Relaxed structures from a DFT study of an adatom of Mo on free-standing monolayer MoS2 (2H) under 2% biaxial compression

They can include metastable forms and reference structures, such as a clean host or a free molecule. Learned potentials proposed many of the starting structures, and made any amorphous part.

A slab (Mo37S72, charge -2, net moment 2 μB), relaxed in r2SCAN+rVV10:
109
Lattice="18.6531 0 0 -9.3265 16.154 0 0 0 19" pbc="T T F"
S 3.103 1.792 7.305
S 6.205 1.794 7.28
S 9.327 1.794 7.27
S 12.449 1.793 7.282
S 15.55 1.791 7.308
S -1.546 4.467 7.295
S 1.547 4.468 7.293
S 4.657 4.477 7.281
S 7.77 4.485 7.269
S 10.885 4.485 7.27
S 13.998 4.475 7.283
S -3.105 7.176 7.268
S 0 7.17 7.273
S 3.106 7.177 7.268
S 6.219 7.18 7.27
S 9.328 7.183 7.27
S 12.436 7.179 7.271
S -4.663 9.875 7.267
S -1.554 9.871 7.264
S 1.555 9.872 7.264
S 4.665 9.876 7.268
S 7.779 9.883 7.281
S 10.876 9.883 7.281
S -6.23 12.58 7.293
S -3.117 12.568 7.271
S 0 12.563 7.264
S 3.117 12.568 7.273
S 6.23 12.58 7.294
S 9.326 12.571 7.306
S -4.684 15.259 7.292
S -1.558 15.255 7.267
S 1.559 15.255 7.268
S 4.684 15.259 7.295
S 0 1.746 7.387
S -7.815 15.281 7.387
S 7.815 15.281 7.389
Mo 7.773 2.691 8.847
Mo 10.881 2.691 8.848
Mo 6.218 5.385 8.847
Mo 9.327 5.384 8.844
Mo 12.437 5.385 8.849
Mo -4.66 8.078 8.844
Mo -1.552 8.08 8.844
Mo 1.553 8.081 8.844
Mo 4.661 8.078 8.843
Mo 7.772 8.077 8.848
Mo 10.883 8.077 8.848
Mo -3.104 10.769 8.843
Mo 0 10.769 8.841
Mo 3.105 10.768 8.844
Mo -1.552 13.458 8.843
Mo 1.552 13.458 8.844
Mo 0 16.15 8.843
Mo 3.119 0.028 8.889
Mo 15.534 0.027 8.892
Mo 1.584 2.687 8.89
Mo 4.662 2.691 8.873
Mo 13.992 2.691 8.876
Mo 17.07 2.687 8.892
Mo -3.107 5.392 8.854
Mo 0.001 5.386 8.866
Mo 3.109 5.392 8.852
Mo -6.21 10.766 8.852
Mo 6.211 10.766 8.853
Mo 9.327 10.771 8.874
Mo 7.791 13.438 8.891
Mo 10.863 13.438 8.89
Mo -4.661 13.461 8.864
Mo 4.662 13.46 8.866
Mo -3.102 16.149 8.851
Mo 3.103 16.149 8.853
Mo 0.001 0 8.999
S 6.227 1.791 10.432
S 9.326 1.791 10.421
S 12.426 1.791 10.434
S -1.565 4.508 10.444
S 1.567 4.507 10.442
S 4.666 4.497 10.432
S 7.774 4.487 10.422
S 10.88 4.487 10.423
S 13.989 4.497 10.435
S -3.106 7.189 10.425
S 0.001 7.189 10.428
S 3.108 7.189 10.424
S 6.216 7.18 10.421
S 9.327 7.178 10.422
S 12.439 7.181 10.422
S -4.653 9.869 10.424
S -1.551 9.874 10.421
S 1.551 9.873 10.421
S 4.654 9.868 10.424
S 7.765 9.865 10.433
S 10.89 9.865 10.433
S -6.205 12.544 10.442
S 6.206 12.543 10.444
S -3.1 12.559 10.426
S 0 12.56 10.421
S 3.1 12.559 10.428
S -1.547 15.25 10.423
S 1.546 15.249 10.424
S -4.639 15.256 10.441
S 4.639 15.256 10.444
S 3.12 1.801 10.488
S 15.534 1.8 10.491
S 9.327 12.551 10.489
S 0 1.962 10.697
S -7.627 15.173 10.694
S 7.626 15.171 10.698
Mo 0 -0.001 11.736

A slab (Mo37S72, charge -2, net moment 2 μB), relaxed in r2SCAN+rVV10:
109
Lattice="18.6531 0 0 -9.3265 16.154 0 0 0 19" pbc="T T F"
S 6.202 1.78 7.437
S 9.331 1.78 7.427
S 4.645 4.476 7.43
S 7.769 4.478 7.406
S 10.893 4.479 7.415
S 3.089 7.172 7.437
S 6.209 7.18 7.406
S 9.332 7.182 7.403
S 12.452 7.179 7.427
S -4.658 9.874 7.444
S 1.546 9.87 7.444
S 4.653 9.882 7.426
S 7.772 9.886 7.415
S 10.89 9.886 7.426
S 0.002 12.565 7.449
S -1.56 15.25 7.444
S 3.065 1.79 7.518
S 12.457 1.782 7.472
S 1.528 4.451 7.518
S 14.014 4.473 7.477
S -0.011 7.148 7.473
S -3.095 7.156 7.465
S -1.555 9.862 7.453
S -6.231 12.587 7.464
S -3.117 12.567 7.453
S 3.119 12.582 7.455
S 6.218 12.588 7.47
S 9.327 12.591 7.476
S -4.696 15.262 7.473
S 1.576 15.256 7.456
S 4.724 15.292 7.539
S -0.004 1.792 7.6
S 15.564 1.794 7.572
S -1.546 4.422 7.553
S -7.823 15.295 7.551
S 7.781 15.272 7.57
Mo 4.676 2.697 9.029
Mo 7.772 2.688 8.993
Mo 10.872 2.694 9.009
Mo 3.12 5.392 9.029
Mo 6.219 5.385 8.985
Mo 9.326 5.384 8.978
Mo 12.427 5.39 9.01
Mo -4.658 8.078 9.02
Mo -1.555 8.077 9.041
Mo 1.548 8.079 9.027
Mo 4.66 8.079 8.992
Mo 7.771 8.076 8.978
Mo 10.883 8.078 8.988
Mo -6.213 10.772 9.02
Mo -3.108 10.769 9.025
Mo -0.002 10.769 9.024
Mo 3.103 10.772 9.017
Mo 6.215 10.76 9.008
Mo 9.328 10.758 9.009
Mo -4.663 13.461 9.041
Mo -1.555 13.459 9.024
Mo 1.553 13.46 9.031
Mo -3.11 16.146 9.027
Mo 0 16.146 9.017
Mo 3.116 0.005 9.088
Mo 12.425 0.004 9.059
Mo 15.627 0.047 9.148
Mo 13.959 2.705 9.079
Mo 0.008 5.388 9.088
Mo 15.534 5.386 9.067
Mo 4.662 13.45 9.058
Mo 7.768 13.427 9.077
Mo 10.877 13.452 9.066
Mo 18.556 0.052 9.158
Mo 17.096 2.58 9.159
Mo 1.566 2.699 9.157
S 6.241 1.798 10.589
S 9.315 1.799 10.579
S 12.375 1.8 10.625
S 4.691 4.503 10.591
S 7.776 4.492 10.557
S 10.86 4.497 10.575
S 13.948 4.532 10.627
S -3.116 7.194 10.622
S 0.002 7.203 10.632
S 3.124 7.197 10.589
S 6.224 7.179 10.557
S 9.322 7.177 10.553
S 12.421 7.187 10.579
S 7.771 9.848 10.574
S -4.665 9.871 10.599
S -1.555 9.879 10.607
S 1.555 9.875 10.599
S 4.661 9.859 10.579
S 10.881 9.855 10.579
S 6.193 12.509 10.624
S 9.344 12.505 10.625
S -6.209 12.551 10.622
S -3.103 12.559 10.607
S -0.004 12.561 10.603
S 3.096 12.552 10.615
S -4.641 15.246 10.632
S 1.538 15.25 10.615
S -1.551 15.254 10.599
S 4.668 15.258 10.636
S 3.194 1.796 10.656
S -1.559 4.472 10.652
S 1.599 4.56 10.656
S -7.787 15.26 10.651
S 15.306 1.943 10.982
S 7.781 14.979 10.974
S 0.384 2.019 11.226
Mo 17.169 0.939 11.597

A slab (Mo37S72, charge -2, net moment 2 μB), relaxed in r2SCAN+rVV10:
109
Lattice="18.6531 0 0 -9.3265 16.154 0 0 0 19" pbc="T T F"
S 15.552 1.826 6.888
S 7.804 15.247 6.889
S 0.04 1.817 7.029
S 12.407 1.794 7.043
S 13.984 4.525 7.008
S 6.203 12.539 7.043
S 9.358 12.539 7.008
S 4.632 15.238 6.998
S -1.526 4.491 7.054
S 10.863 4.486 7.113
S -3.082 7.205 7.099
S 9.319 7.174 7.135
S 12.442 7.198 7.095
S -4.633 9.889 7.12
S 7.763 9.856 7.113
S 10.901 9.867 7.095
S -6.182 12.574 7.099
S -7.754 15.278 7.054
S 3.112 1.814 7.164
S 6.211 1.8 7.197
S 9.312 1.789 7.162
S 1.573 4.48 7.164
S 4.656 4.482 7.202
S 7.755 4.479 7.179
S 0.023 7.183 7.155
S 3.11 7.17 7.197
S 6.203 7.167 7.179
S -1.524 9.889 7.16
S 1.568 9.875 7.187
S 4.652 9.861 7.162
S -3.078 12.581 7.16
S 0.022 12.576 7.184
S 3.12 12.567 7.159
S -4.648 15.274 7.155
S -1.544 15.266 7.187
S 1.563 15.263 7.159
Mo 15.622 0.044 8.402
Mo 18.56 0.025 8.537
Mo 17.074 2.598 8.537
Mo 14.023 2.694 8.511
Mo 7.791 13.488 8.511
Mo 12.451 5.385 8.647
Mo 15.545 5.365 8.624
Mo 9.336 10.782 8.647
Mo 10.865 13.47 8.624
Mo 3.082 0.006 8.698
Mo 9.352 0.009 8.75
Mo 12.509 0.038 8.66
Mo 1.518 2.67 8.709
Mo 10.907 2.693 8.687
Mo -0.008 5.357 8.698
Mo 9.335 5.386 8.718
Mo -4.65 8.079 8.678
Mo -1.547 8.075 8.714
Mo 7.778 8.083 8.718
Mo 10.893 8.083 8.685
Mo -6.209 10.778 8.678
Mo -3.096 10.776 8.723
Mo 3.13 10.785 8.75
Mo 6.232 10.79 8.687
Mo -4.661 13.468 8.714
Mo 1.589 13.481 8.745
Mo 4.734 13.505 8.66
Mo 6.217 0.001 8.761
Mo 4.65 2.688 8.773
Mo 7.78 2.692 8.761
Mo 3.098 5.374 8.773
Mo 6.216 5.383 8.768
Mo 1.555 8.075 8.761
Mo 4.667 8.083 8.761
Mo 0.017 10.779 8.757
Mo -1.537 13.47 8.757
S 12.573 1.828 10.204
S -1.618 4.349 10.176
S 14.03 4.412 10.169
S -3.114 7.133 10.244
S 12.456 7.164 10.246
S 10.879 9.896 10.246
S -6.26 12.582 10.244
S 9.282 12.635 10.169
S 6.316 12.666 10.204
S -7.922 15.269 10.176
S 4.928 15.408 10.182
S -0.251 1.649 10.294
S 3.047 1.765 10.313
S 6.219 1.79 10.342
S 9.382 1.81 10.312
S 1.498 4.447 10.312
S 7.799 4.496 10.326
S 10.93 4.489 10.259
S -0.026 7.14 10.3
S 3.106 7.181 10.342
S 6.239 7.198 10.326
S 9.352 7.194 10.283
S -4.671 9.867 10.268
S -1.556 9.862 10.307
S 1.572 9.883 10.333
S 4.705 9.912 10.312
S 7.799 9.912 10.259
S -3.118 12.566 10.307
S 0.032 12.582 10.33
S 3.196 12.624 10.287
S -4.709 15.253 10.3
S -1.535 15.265 10.333
S 1.651 15.301 10.287
S 4.655 4.482 10.351
Mo 16.362 0.472 10.948
S 15.381 1.995 12.112
S 7.863 15.015 12.111

A slab (Mo37S72, charge -2, net moment 4 μB), relaxed in r2SCAN+rVV10:
109
Lattice="18.6531 0 0 -9.3265 16.154 0 0 0 19" pbc="T T F"
S 3.11 1.795 7.216
S 6.207 1.794 7.208
S 9.326 1.794 7.198
S 12.446 1.793 7.207
S 15.552 1.795 7.219
S -1.547 4.472 7.218
S 1.549 4.464 7.222
S 4.658 4.477 7.208
S 7.769 4.485 7.195
S 10.882 4.485 7.195
S 13.995 4.477 7.206
S -3.105 7.178 7.198
S 0.001 7.17 7.204
S 3.106 7.177 7.2
S 6.217 7.179 7.199
S 9.325 7.181 7.196
S 12.436 7.18 7.196
S -4.663 9.876 7.199
S -1.552 9.873 7.196
S 1.555 9.872 7.198
S 4.665 9.875 7.203
S 7.777 9.881 7.209
S 10.875 9.881 7.208
S -6.226 12.576 7.22
S -3.116 12.569 7.204
S 0.001 12.563 7.198
S 3.119 12.569 7.208
S 6.229 12.576 7.223
S 9.33 12.573 7.226
S -4.685 15.262 7.221
S -1.557 15.255 7.199
S 1.558 15.255 7.201
S 4.681 15.26 7.221
S -0.003 1.755 7.288
S -7.807 15.272 7.288
S 7.806 15.274 7.287
Mo 3.1 0.035 8.801
Mo 12.431 -0.002 8.782
Mo 15.546 0.029 8.808
Mo 1.581 2.666 8.802
Mo 4.661 2.69 8.796
Mo 7.773 2.693 8.776
Mo 10.88 2.693 8.775
Mo 13.993 2.69 8.794
Mo 17.075 2.687 8.815
Mo -3.11 5.389 8.78
Mo -0.001 5.381 8.793
Mo 3.109 5.389 8.781
Mo 6.22 5.384 8.776
Mo 9.326 5.383 8.771
Mo 12.433 5.385 8.774
Mo -4.661 8.077 8.772
Mo -1.551 8.081 8.776
Mo 1.554 8.079 8.777
Mo 4.661 8.076 8.776
Mo 7.772 8.075 8.776
Mo 10.881 8.074 8.775
Mo -6.214 10.765 8.782
Mo -3.103 10.769 8.776
Mo 0.001 10.769 8.775
Mo 3.106 10.769 8.779
Mo 6.215 10.766 8.785
Mo 9.326 10.773 8.796
Mo 7.792 13.448 8.815
Mo 10.871 13.445 8.821
Mo -4.665 13.461 8.793
Mo -1.552 13.459 8.777
Mo 1.554 13.459 8.778
Mo 4.668 13.463 8.795
Mo -3.104 16.151 8.78
Mo -0.001 16.152 8.775
Mo 9.326 16.151 8.891
S 10.879 4.488 10.35
S 3.118 1.799 10.415
S 6.224 1.793 10.36
S 9.327 1.795 10.352
S 12.428 1.795 10.359
S 15.535 1.8 10.409
S -1.566 4.506 10.371
S 1.564 4.489 10.364
S 4.665 4.492 10.36
S 7.775 4.488 10.352
S 13.986 4.493 10.358
S -3.108 7.186 10.352
S 0.001 7.183 10.358
S 3.107 7.183 10.356
S 6.218 7.178 10.353
S 9.327 7.176 10.35
S 12.437 7.179 10.35
S -4.656 9.867 10.353
S -1.55 9.873 10.357
S 1.552 9.872 10.356
S 4.657 9.867 10.357
S 7.769 9.864 10.362
S 10.884 9.864 10.36
S -6.202 12.542 10.374
S 6.212 12.548 10.375
S -3.103 12.563 10.358
S 0 12.561 10.355
S 3.106 12.563 10.359
S 9.327 12.554 10.409
S -4.655 15.263 10.364
S -1.551 15.252 10.355
S 1.549 15.253 10.356
S 4.651 15.262 10.37
S 7.709 15.217 10.543
S -0.034 1.912 10.602
S -7.688 15.168 10.59
Mo 0.007 0.003 11.805

A slab (Mo37S72, charge -2, net moment 6 μB), relaxed in r2SCAN+rVV10:
109
Lattice="18.6531 0 0 -9.3265 16.154 0 0 0 19" pbc="T T F"
S -0.005 1.793 7.18
S 3.1 1.798 7.161
S 6.217 1.8 7.157
S 9.335 1.798 7.156
S 12.437 1.796 7.162
S 15.545 1.756 7.243
S -1.555 4.469 7.187
S 1.549 4.487 7.168
S 4.661 4.498 7.154
S 7.772 4.497 7.152
S 10.886 4.487 7.162
S 13.993 4.471 7.181
S -3.107 7.17 7.178
S 0.002 7.177 7.166
S 3.11 7.186 7.155
S 6.216 7.188 7.159
S 9.324 7.187 7.156
S 12.436 7.178 7.161
S -4.663 9.875 7.158
S -1.552 9.874 7.161
S 1.561 9.878 7.169
S 4.664 9.883 7.182
S 7.771 9.884 7.18
S 10.877 9.88 7.166
S -6.225 12.567 7.157
S -3.109 12.56 7.151
S 0.01 12.567 7.162
S 3.126 12.576 7.194
S 6.218 12.585 7.227
S 9.312 12.576 7.192
S -7.784 15.261 7.178
S -4.67 15.254 7.154
S -1.548 15.254 7.152
S 1.568 15.261 7.175
S 4.691 15.275 7.243
S 7.749 15.273 7.243
Mo 3.116 0.004 8.739
Mo 9.321 0.005 8.734
Mo 4.658 2.702 8.731
Mo 7.777 2.703 8.729
Mo 10.883 2.692 8.746
Mo 0.002 5.389 8.749
Mo 3.112 5.397 8.739
Mo 6.218 5.39 8.733
Mo 9.323 5.393 8.734
Mo 12.433 5.388 8.742
Mo -1.548 8.085 8.744
Mo 1.56 8.074 8.744
Mo 4.656 8.076 8.746
Mo 7.776 8.078 8.744
Mo 10.88 8.076 8.739
Mo 13.983 8.084 8.741
Mo -6.212 10.779 8.741
Mo -3.108 10.771 8.736
Mo -0.005 10.776 8.743
Mo -4.666 13.458 8.734
Mo -1.553 13.461 8.734
Mo -3.108 16.148 8.727
Mo 0.008 0.022 8.773
Mo 12.429 0.036 8.763
Mo -1.533 2.679 8.776
Mo 1.556 2.694 8.753
Mo 13.958 2.673 8.764
Mo 15.545 5.372 8.758
Mo 3.105 10.77 8.759
Mo 6.218 10.759 8.771
Mo 9.331 10.769 8.757
Mo -7.764 13.458 8.757
Mo 1.553 13.461 8.757
Mo 4.652 13.472 8.802
Mo 7.786 13.471 8.802
Mo 6.221 16.147 8.846
S 3.12 1.797 10.319
S 6.219 1.798 10.299
S 9.319 1.798 10.315
S -1.542 4.494 10.338
S 1.561 4.497 10.324
S 4.667 4.493 10.314
S 7.771 4.492 10.31
S 10.876 4.495 10.318
S 13.973 4.489 10.33
S -3.11 7.184 10.316
S 0.002 7.183 10.325
S 3.11 7.178 10.33
S 6.218 7.174 10.323
S 9.327 7.178 10.322
S 12.434 7.181 10.32
S -4.66 9.878 10.32
S -1.558 9.878 10.321
S 1.546 9.87 10.328
S 4.654 9.861 10.337
S 7.783 9.861 10.335
S 10.891 9.869 10.324
S -6.204 12.564 10.329
S -3.109 12.563 10.316
S -0.011 12.566 10.326
S -7.739 15.26 10.334
S -4.658 15.255 10.31
S -1.556 15.257 10.309
S 1.529 15.268 10.327
S 0.018 1.804 10.366
S 12.418 1.805 10.366
S 3.083 12.548 10.355
S 9.357 12.544 10.354
S 6.219 12.555 10.366
S 15.539 1.851 10.502
S 4.559 15.238 10.486
S 7.885 15.227 10.481
Mo 6.218 16.14 11.849

A slab (Mo37S72, charge -2, net moment 2 μB), relaxed in HSE06:
109
Lattice="18.5239 0 0 -9.262 16.0422 0 0 0 19" pbc="T T F"
S 3.082 1.78 7.304
S 6.162 1.782 7.28
S 9.262 1.783 7.269
S 12.362 1.782 7.281
S 15.442 1.779 7.305
S -1.536 4.435 7.295
S 1.536 4.436 7.294
S 4.625 4.445 7.281
S 13.9 4.445 7.282
S 7.716 4.455 7.269
S 10.809 4.455 7.269
S -3.084 7.126 7.267
S 0 7.119 7.272
S 3.085 7.127 7.266
S 6.175 7.13 7.269
S 9.262 7.133 7.269
S 12.35 7.13 7.27
S -4.632 9.807 7.267
S -1.544 9.803 7.263
S 1.544 9.803 7.263
S 4.632 9.808 7.266
S 7.725 9.815 7.281
S 10.8 9.815 7.281
S -6.188 12.494 7.294
S -3.097 12.483 7.271
S 0 12.477 7.263
S 3.097 12.483 7.272
S 6.189 12.494 7.294
S 9.262 12.483 7.305
S -1.548 15.15 7.266
S 1.548 15.15 7.266
S -4.653 15.155 7.293
S 4.653 15.154 7.294
S 0 1.726 7.392
S -7.767 15.179 7.392
S 7.767 15.179 7.392
Mo 7.719 2.673 8.838
Mo 10.805 2.673 8.839
Mo 6.175 5.348 8.838
Mo 9.262 5.347 8.835
Mo 12.35 5.348 8.839
Mo -3.087 5.355 8.844
Mo 3.087 5.355 8.843
Mo -4.628 8.023 8.834
Mo -1.542 8.024 8.835
Mo 1.543 8.024 8.834
Mo 4.628 8.023 8.834
Mo 7.718 8.021 8.839
Mo 10.807 8.021 8.839
Mo -6.168 10.691 8.843
Mo -3.084 10.694 8.834
Mo 0 10.695 8.831
Mo 3.084 10.694 8.834
Mo 6.168 10.691 8.843
Mo -1.542 13.366 8.834
Mo 1.542 13.366 8.834
Mo -3.081 16.038 8.843
Mo 0 16.039 8.833
Mo 3.081 16.038 8.843
Mo 3.098 0.033 8.881
Mo 15.426 0.033 8.882
Mo 1.577 2.666 8.881
Mo 4.63 2.673 8.865
Mo 13.894 2.673 8.866
Mo 16.947 2.666 8.882
Mo 0 5.348 8.857
Mo 9.262 10.696 8.866
Mo 7.742 13.343 8.881
Mo 10.783 13.343 8.881
Mo -4.63 13.368 8.856
Mo 4.63 13.368 8.856
Mo 0 0 9.01
S 6.185 1.779 10.415
S 9.262 1.779 10.403
S 12.339 1.778 10.416
S -1.556 4.474 10.424
S 1.557 4.474 10.424
S 4.633 4.467 10.415
S 7.72 4.457 10.404
S 10.804 4.457 10.405
S 13.891 4.467 10.416
S -3.085 7.139 10.406
S 0 7.139 10.409
S 3.086 7.139 10.406
S 6.172 7.131 10.403
S 9.262 7.128 10.404
S 12.352 7.131 10.404
S -4.622 9.801 10.406
S -1.54 9.805 10.402
S 1.541 9.805 10.402
S 4.622 9.8 10.406
S 7.71 9.796 10.416
S 10.815 9.797 10.416
S -6.165 12.457 10.423
S -3.079 12.473 10.409
S 0 12.474 10.402
S 3.079 12.472 10.409
S 6.165 12.457 10.424
S -1.537 15.145 10.405
S 1.536 15.145 10.406
S -4.609 15.153 10.423
S 4.609 15.152 10.424
S 3.098 1.789 10.473
S 15.426 1.788 10.474
S 9.262 12.465 10.473
S 0.001 1.948 10.683
S -7.575 15.069 10.682
S 7.576 15.068 10.682
Mo 0 0 11.737

A slab (Mo37S72, charge -2, net moment 4 μB), relaxed in HSE06:
109
Lattice="18.5239 0 0 -9.262 16.0422 0 0 0 19" pbc="T T F"
S 3.092 1.786 7.202
S 6.166 1.782 7.206
S 9.262 1.782 7.199
S 12.359 1.782 7.207
S 15.438 1.785 7.208
S -1.538 4.443 7.216
S 1.537 4.441 7.214
S 4.627 4.448 7.206
S 13.898 4.448 7.207
S 7.717 4.455 7.197
S 10.808 4.455 7.198
S -3.084 7.129 7.2
S 0 7.121 7.205
S 3.084 7.129 7.198
S 6.174 7.13 7.199
S 9.262 7.132 7.199
S 12.351 7.13 7.2
S -4.63 9.807 7.201
S -1.543 9.804 7.2
S 1.543 9.804 7.199
S 4.631 9.807 7.2
S 7.724 9.812 7.207
S 10.801 9.812 7.208
S -6.182 12.487 7.216
S -3.095 12.481 7.205
S 0 12.476 7.199
S 3.096 12.482 7.205
S 6.183 12.487 7.215
S 9.264 12.481 7.214
S -1.546 15.149 7.198
S 1.546 15.149 7.199
S -4.647 15.153 7.214
S 4.645 15.154 7.214
S 0 1.748 7.271
S -7.748 15.167 7.27
S 7.749 15.167 7.271
Mo 3.083 0.041 8.783
Mo 15.438 0.034 8.786
Mo 1.577 2.65 8.784
Mo 4.627 2.671 8.783
Mo 7.719 2.674 8.767
Mo 10.805 2.674 8.768
Mo 13.898 2.671 8.785
Mo 16.953 2.658 8.792
Mo 0 5.343 8.781
Mo 6.176 5.347 8.767
Mo 9.262 5.347 8.765
Mo 12.349 5.347 8.768
Mo -3.088 5.352 8.771
Mo 3.088 5.351 8.769
Mo -4.628 8.022 8.767
Mo -1.541 8.023 8.77
Mo 1.543 8.023 8.769
Mo 4.629 8.022 8.766
Mo 7.719 8.02 8.768
Mo 10.806 8.02 8.768
Mo -6.171 10.692 8.773
Mo -3.084 10.695 8.77
Mo 0 10.695 8.768
Mo 3.085 10.695 8.769
Mo 6.171 10.692 8.772
Mo 9.263 10.7 8.785
Mo -4.635 13.369 8.78
Mo -1.542 13.367 8.768
Mo 1.543 13.367 8.768
Mo 4.636 13.37 8.78
Mo 7.739 13.352 8.794
Mo 10.787 13.353 8.797
Mo -3.083 16.04 8.769
Mo 0 16.04 8.766
Mo 3.083 16.04 8.77
Mo 0.001 0 8.862
S 6.179 1.78 10.34
S 9.262 1.781 10.334
S 12.345 1.78 10.341
S -1.554 4.462 10.346
S 1.555 4.454 10.341
S 4.631 4.461 10.34
S 7.719 4.456 10.335
S 10.804 4.456 10.335
S 13.892 4.46 10.342
S -3.086 7.134 10.338
S 0.001 7.131 10.341
S 3.086 7.132 10.337
S 6.174 7.13 10.334
S 9.262 7.128 10.335
S 12.351 7.13 10.336
S -4.626 9.802 10.338
S -1.541 9.805 10.34
S 1.542 9.804 10.339
S 4.627 9.801 10.338
S 7.715 9.8 10.342
S 10.809 9.799 10.343
S -6.169 12.464 10.35
S -3.085 12.478 10.34
S 0 12.476 10.338
S 3.087 12.477 10.339
S 6.172 12.464 10.349
S -1.542 15.149 10.337
S 1.541 15.148 10.337
S -4.628 15.162 10.34
S 4.624 15.159 10.345
S 3.091 1.784 10.391
S 15.434 1.783 10.388
S 9.262 12.475 10.386
S -7.653 15.094 10.543
S 7.655 15.105 10.531
S -0.01 1.873 10.56
Mo 0 0.001 11.803

A slab (Mo37S72), relaxed in r2SCAN+rVV10:
109
Lattice="18.6531 0 0 -9.3265 16.154 0 0 0 19" pbc="T T F"
S -0.025 1.78 6.827
S -1.54 4.558 6.812
S -7.703 15.233 6.812
S 3.066 1.815 6.926
S 6.201 1.804 6.944
S 12.43 1.807 6.939
S 15.495 1.777 6.852
S 1.551 4.439 6.926
S 4.65 4.479 6.949
S 10.862 4.482 6.937
S 13.97 4.481 6.897
S -3.111 7.203 6.888
S 0.018 7.197 6.904
S 3.109 7.16 6.944
S 9.309 7.169 6.938
S 12.424 7.177 6.913
S -4.658 9.874 6.904
S -1.539 9.886 6.911
S 1.57 9.877 6.936
S 7.758 9.857 6.936
S 10.874 9.862 6.913
S -6.198 12.55 6.888
S 9.312 12.549 6.897
S -3.088 12.57 6.911
S 0.018 12.574 6.935
S 3.12 12.565 6.947
S 6.225 12.552 6.939
S 7.733 15.222 6.851
S -4.638 15.263 6.904
S -1.541 15.266 6.936
S 1.561 15.265 6.947
S 4.657 15.252 6.933
S 9.318 1.8 6.951
S 7.755 4.482 6.953
S 6.205 7.166 6.953
S 4.663 9.861 6.951
Mo 17.06 2.73 8.341
Mo 9.34 16.101 8.34
Mo -3.109 5.393 8.44
Mo -7.764 13.457 8.44
Mo 3.108 0 8.459
Mo 6.217 0 8.506
Mo 9.331 0.004 8.524
Mo 12.448 0.01 8.518
Mo 15.562 0.009 8.472
Mo 1.445 2.628 8.498
Mo 4.627 2.685 8.516
Mo 7.757 2.69 8.529
Mo 10.879 2.696 8.523
Mo 14.012 2.706 8.486
Mo 0 5.383 8.459
Mo 3.086 5.356 8.515
Mo 6.201 5.374 8.532
Mo 9.317 5.381 8.522
Mo 12.432 5.385 8.493
Mo -4.663 8.079 8.479
Mo -1.551 8.082 8.475
Mo 1.555 8.076 8.506
Mo 4.654 8.064 8.528
Mo 7.765 8.07 8.522
Mo 10.876 8.074 8.498
Mo -6.215 10.768 8.479
Mo -3.103 10.772 8.485
Mo 0.008 10.774 8.504
Mo 3.115 10.77 8.524
Mo 6.221 10.764 8.522
Mo 9.326 10.765 8.493
Mo -4.656 13.461 8.475
Mo -1.546 13.465 8.505
Mo 1.567 13.468 8.521
Mo 4.679 13.467 8.518
Mo 7.796 13.472 8.486
S -1.545 4.466 9.995
S 14.012 4.507 10.049
S -3.103 7.169 10.042
S -6.223 12.574 10.042
S 9.355 12.572 10.049
S -7.785 15.275 9.995
S 3.021 1.769 10.064
S 6.186 1.786 10.094
S 9.323 1.797 10.102
S 12.462 1.814 10.083
S 15.63 1.786 10.106
S 1.489 4.423 10.065
S 4.631 4.468 10.103
S 7.762 4.483 10.106
S 10.888 4.495 10.091
S -0.01 7.166 10.055
S 3.086 7.156 10.094
S 6.21 7.172 10.106
S 9.33 7.181 10.091
S 12.443 7.184 10.065
S -4.661 9.873 10.057
S -1.557 9.867 10.065
S 1.551 9.868 10.089
S 4.664 9.866 10.102
S 7.783 9.873 10.091
S 10.889 9.875 10.065
S -3.114 12.563 10.065
S 0.002 12.565 10.087
S 3.123 12.57 10.098
S 6.248 12.576 10.083
S -4.679 15.254 10.055
S -1.559 15.255 10.089
S 1.567 15.265 10.098
S 4.691 15.272 10.077
S 7.808 15.334 10.105
Mo -0.621 1.435 10.391
S 0.363 2.005 12.188
